Relaxed surfaces of TmTi2Pd9 (P4/mmm)

Miller indices refer to the conventional cell with roughly a = 4.0 Å, c = 11.9 Å. A slab's termination, or an adsorbate's site, needn't be the most stable one. Unless it was free, the lattice is the bulk crystal's, which may come from another functional.

A (001) slab (9 Pd, 2 Ti and 1 Tm atoms), relaxed in RPBE with the first 4 atoms held:
12
Lattice="4.0143 0 0 0 4.0143 0 0 0 25.1885" pbc="T T F"
Pd 2.007 0 11.514
Pd 0 2.007 11.514
Ti 0 0 13.501
Pd 2.007 2.007 13.452
Pd 2.007 0 7.686
Pd 0 2.007 7.686
Ti 0 0 9.448
Pd 2.007 2.007 9.561
Pd 2.007 0 15.399
Pd 0 2.007 15.399
Pd 2.007 2.007 17.43
Tm 0 0 17.524

A (001) slab with H added as an adsorbate (1 H, 18 Pd, 4 Ti and 2 Tm atoms), relaxed in RPBE with the first 16 atoms held:
25
Lattice="4.0143 4.0143 0 -4.0143 4.0143 0 0 0 25.1885" pbc="T T F"
Pd 0 2.007 6.436
Pd -2.007 4.014 6.436
Pd 2.007 4.014 6.436
Pd 0 6.021 6.436
Ti 0 0 8.198
Ti 0 4.014 8.198
Pd -2.007 2.007 8.311
Pd 2.007 2.007 8.311
Pd 0 2.007 10.264
Pd -2.007 4.014 10.264
Pd 2.007 4.014 10.264
Pd 0 6.021 10.264
Pd -2.007 2.007 12.202
Pd 2.007 2.007 12.202
Ti 0 0 12.251
Ti 0 4.014 12.251
Pd 0.014 1.999 14.139
Pd -2.013 4.028 14.141
Pd 2.004 4 14.137
Pd -0.014 6.015 14.137
Pd -1.997 2.025 16.077
Pd -2.046 5.954 16.23
Tm 0.031 4.017 16.32
Tm 3.954 3.964 16.347
H 2.332 2.529 17.748

A (001) slab with H added as an adsorbate (1 H, 18 Pd, 4 Ti and 2 Tm atoms), relaxed in RPBE with the first 16 atoms held:
25
Lattice="4.0143 4.0143 0 -4.0143 4.0143 0 0 0 25.1885" pbc="T T F"
Pd 0 2.007 6.436
Pd -2.007 4.014 6.436
Pd 2.007 4.014 6.436
Pd 0 6.021 6.436
Ti 0 0 8.198
Ti 0 4.014 8.198
Pd -2.007 2.007 8.311
Pd 2.007 2.007 8.311
Pd 0 2.007 10.264
Pd -2.007 4.014 10.264
Pd 2.007 4.014 10.264
Pd 0 6.021 10.264
Pd -2.007 2.007 12.202
Pd 2.007 2.007 12.202
Ti 0 0 12.251
Ti 0 4.014 12.251
Pd 0.015 2.006 14.139
Pd -2.006 4.029 14.14
Pd 2.008 3.999 14.139
Pd -0.015 6.021 14.14
Pd -2.009 2.009 16.076
Pd -1.999 6.014 16.246
Tm -0.002 0.002 16.332
Tm 0.009 4.006 16.333
H 1.936 2.078 17.881

A (001) slab with CO added as an adsorbate (1 C, 1 O, 18 Pd, 4 Ti and 2 Tm atoms), relaxed in RPBE with the first 16 atoms held:
26
Lattice="4.0143 4.0143 0 -4.0143 4.0143 0 0 0 25.1885" pbc="T T F"
Pd 0 2.007 6.436
Pd -2.007 4.014 6.436
Pd 2.007 4.014 6.436
Pd 0 6.021 6.436
Ti 0 0 8.198
Ti 0 4.014 8.198
Pd -2.007 2.007 8.311
Pd 2.007 2.007 8.311
Pd 0 2.007 10.264
Pd -2.007 4.014 10.264
Pd 2.007 4.014 10.264
Pd 0 6.021 10.264
Pd -2.007 2.007 12.202
Pd 2.007 2.007 12.202
Ti 0 0 12.251
Ti 0 4.014 12.251
Pd 0.013 2.007 14.164
Pd -2.007 4.028 14.164
Pd 2.007 4.001 14.164
Pd -0.013 6.022 14.164
Pd -2.007 2.007 16.143
Pd 2.007 2.008 16.247
Tm 0 0 16.27
Tm 0 4.015 16.27
C 2.007 2.011 18.163
O 2.008 2.013 19.331

A (001) slab with CO added as an adsorbate (1 C, 1 O, 18 Pd, 4 Ti and 2 Tm atoms), relaxed in RPBE with the first 16 atoms held:
26
Lattice="4.0143 4.0143 0 -4.0143 4.0143 0 0 0 25.1885" pbc="T T F"
Tm 0 0 6.415
Tm 0 4.014 6.415
Pd -2.007 2.007 6.508
Pd 2.007 2.007 6.508
Pd 0 2.007 8.539
Pd -2.007 4.014 8.539
Pd 2.007 4.014 8.539
Pd 0 6.021 8.539
Ti 0 0 10.437
Ti 0 4.014 10.437
Pd -2.007 2.007 10.487
Pd 2.007 2.007 10.487
Pd 0 2.007 12.425
Pd -2.007 4.014 12.425
Pd 2.007 4.014 12.425
Pd 0 6.021 12.425
Pd -1.943 1.943 14.388
Pd 1.971 2.043 14.358
Ti -3.983 3.983 14.433
Ti -0.028 4.043 14.444
Pd -2.033 4.024 16.207
Pd -0.01 6.047 16.207
Pd -0.033 2.084 16.364
Pd 1.93 4.047 16.364
C 1.195 2.82 17.832
O 1.4 2.614 18.967

A (001) slab (9 Pd, 2 Ti and 1 Tm atoms), relaxed in r2SCAN with the first 4 atoms held:
12
Lattice="3.9493 0 0 0 3.9493 0 0 0 25.0036" pbc="T T F"
Ti 0 0 11.605
Pd 1.975 1.975 11.653
Pd 1.975 0 13.556
Pd 0 1.975 13.556
Tm 0 0 7.648
Pd 1.975 1.975 7.749
Pd 1.975 0 9.738
Pd 0 1.975 9.738
Pd 1.975 1.975 15.478
Ti 0 0 15.586
Pd 1.975 0 17.319
Pd 0 1.975 17.319

A (113) slab (45 Pd, 10 Ti and 5 Tm atoms), relaxed in r2SCAN:
60
Lattice="5.5851 0 0 2.7926 14.4819 0 0 0 24.5738" pbc="T T F"
Tm 5.585 9.636 7.632
Pd 5.585 4.705 7.724
Pd 1.417 7.089 7.675
Pd 4.168 7.089 7.675
Pd 2.793 9.658 7.7
Pd 2.793 0 7.83
Pd 1.37 2.372 7.793
Pd 4.215 2.372 7.793
Pd 4.184 12.179 7.782
Pd 6.986 12.179 7.782
Ti 2.793 4.754 7.95
Ti 5.585 0.009 8.013
Ti 5.585 3.169 9.889
Tm 2.793 8.023 9.943
Ti 5.585 12.863 9.905
Pd 2.793 3.142 10.017
Pd 1.389 5.495 9.964
Pd 4.197 5.495 9.964
Pd 5.585 8.04 9.952
Pd 4.2 10.534 10.02
Pd 6.97 10.534 10.02
Pd 1.396 0.784 10.078
Pd 4.189 0.784 10.078
Pd 2.793 12.89 10.057
Pd 1.393 3.877 12.249
Pd 4.192 3.877 12.249
Ti 2.793 11.226 12.228
Pd 5.585 1.528 12.319
Ti 2.793 1.583 12.346
Pd 2.793 6.404 12.287
Tm 5.585 6.404 12.287
Pd 4.192 8.932 12.325
Pd 6.978 8.932 12.325
Pd 5.585 11.281 12.255
Pd 4.189 13.645 12.287
Pd 6.981 13.645 12.287
Pd 4.189 12.025 14.496
Pd 6.981 12.025 14.496
Pd 5.585 14.401 14.517
Pd 1.385 2.275 14.554
Pd 4.2 2.275 14.554
Tm 2.793 4.786 14.63
Pd 5.585 4.769 14.621
Pd 4.197 7.314 14.61
Pd 6.974 7.314 14.61
Pd 2.793 9.667 14.557
Ti 5.585 9.64 14.685
Ti 2.793 14.428 14.669
Ti 2.793 8.055 16.624
Ti 5.585 12.8 16.561
Pd 2.793 12.809 16.744
Pd 1.401 0.63 16.792
Pd 4.184 0.63 16.792
Pd 5.585 8.104 16.85
Pd 4.215 10.437 16.781
Pd 6.955 10.437 16.781
Pd 2.793 3.151 16.874
Tm 5.585 3.173 16.941
Pd 1.417 5.72 16.899
Pd 4.168 5.72 16.899

A (112) slab (45 Pd, 10 Ti and 5 Tm atoms), relaxed in r2SCAN with the first 22 atoms held:
60
Lattice="5.5851 0 0 0 13.0665 0 0 0 27.4703" pbc="T T F"
Pd 1.396 3.549 11.798
Pd 4.189 3.549 11.798
Ti 0 1.188 12.226
Pd 2.793 1.232 12.246
Pd 1.396 11.989 12.699
Pd 4.189 11.989 12.699
Pd 0 9.486 13.06
Tm 2.793 9.486 13.06
Pd 1.396 6.982 13.421
Pd 4.189 6.982 13.421
Ti 0 4.716 13.894
Pd 2.793 4.673 13.873
Pd 1.396 2.355 14.322
Pd 4.189 2.355 14.322
Pd 0 0.038 14.771
Ti 2.793 13.061 14.751
Pd 1.396 10.795 15.224
Pd 4.189 10.795 15.224
Tm 0 8.292 15.585
Pd 2.793 8.292 15.585
Pd 1.396 5.788 15.945
Pd 4.189 5.788 15.945
Pd 1.428 1.332 7.765
Pd 4.157 1.332 7.765
Pd 0 11.91 8.009
Tm 2.793 11.921 7.967
Pd 1.376 9.375 8.397
Pd 4.209 9.375 8.397
Pd 2.793 7.02 8.845
Ti 0 7.126 9.045
Pd 1.419 4.709 9.263
Pd 4.166 4.709 9.263
Pd 0 2.401 9.8
Ti 2.793 2.353 9.751
Pd 1.404 0.088 10.169
Pd 4.182 0.088 10.169
Tm 0 10.664 10.48
Pd 2.793 10.685 10.501
Pd 1.404 8.179 10.91
Pd 4.181 8.179 10.91
Ti 2.793 5.844 11.215
Pd 0 5.86 11.325
Pd 0 3.486 16.38
Ti 2.793 3.558 16.524
Pd 1.4 1.162 16.81
Pd 4.185 1.162 16.81
Pd 2.793 11.899 17.277
Ti 0 11.872 17.398
Pd 1.411 9.525 17.806
Pd 4.174 9.525 17.806
Pd 0 7.084 18.087
Tm 2.793 7.08 18.169
Pd 1.389 4.602 18.479
Pd 4.196 4.602 18.479
Ti 0 2.317 18.687
Pd 2.793 2.342 18.879
Pd 1.371 0.015 19.338
Pd 4.215 0.015 19.338
Ti 2.793 10.887 19.493
Pd 0 10.788 19.726

A (100) slab (27 Pd, 6 Ti and 3 Tm atoms), relaxed in r2SCAN with the first 12 atoms held:
36
Lattice="3.9493 0 0 0 11.8127 0 0 0 25.1732" pbc="T T F"
Tm 0 0 11.599
Pd 1.975 2.109 11.599
Ti 0 3.955 11.599
Pd 1.975 5.906 11.599
Ti 0 7.857 11.599
Pd 1.975 9.704 11.599
Pd 1.975 0 13.574
Pd 0 2.109 13.574
Pd 1.975 4.003 13.574
Pd 0 5.906 13.574
Pd 1.975 7.809 13.574
Pd 0 9.704 13.574
Tm 0 0 7.524
Pd 1.975 2.172 7.622
Pd 1.975 9.641 7.622
Pd 1.975 5.906 7.67
Ti 0 3.985 7.861
Ti 0 7.828 7.861
Pd 1.975 0 9.491
Pd 0 2.059 9.569
Pd 1.975 3.996 9.626
Pd 0 5.906 9.623
Pd 1.975 7.817 9.626
Pd 0 9.753 9.569
Pd 1.975 5.906 15.533
Tm 0 0 15.608
Pd 1.975 2.084 15.563
Pd 1.975 9.729 15.563
Ti 0 3.935 15.667
Ti 0 7.877 15.667
Pd 1.975 4.003 17.448
Pd 0 5.906 17.397
Pd 1.975 7.81 17.448
Pd 1.975 0 17.519
Pd 0 2.075 17.484
Pd 0 9.738 17.484
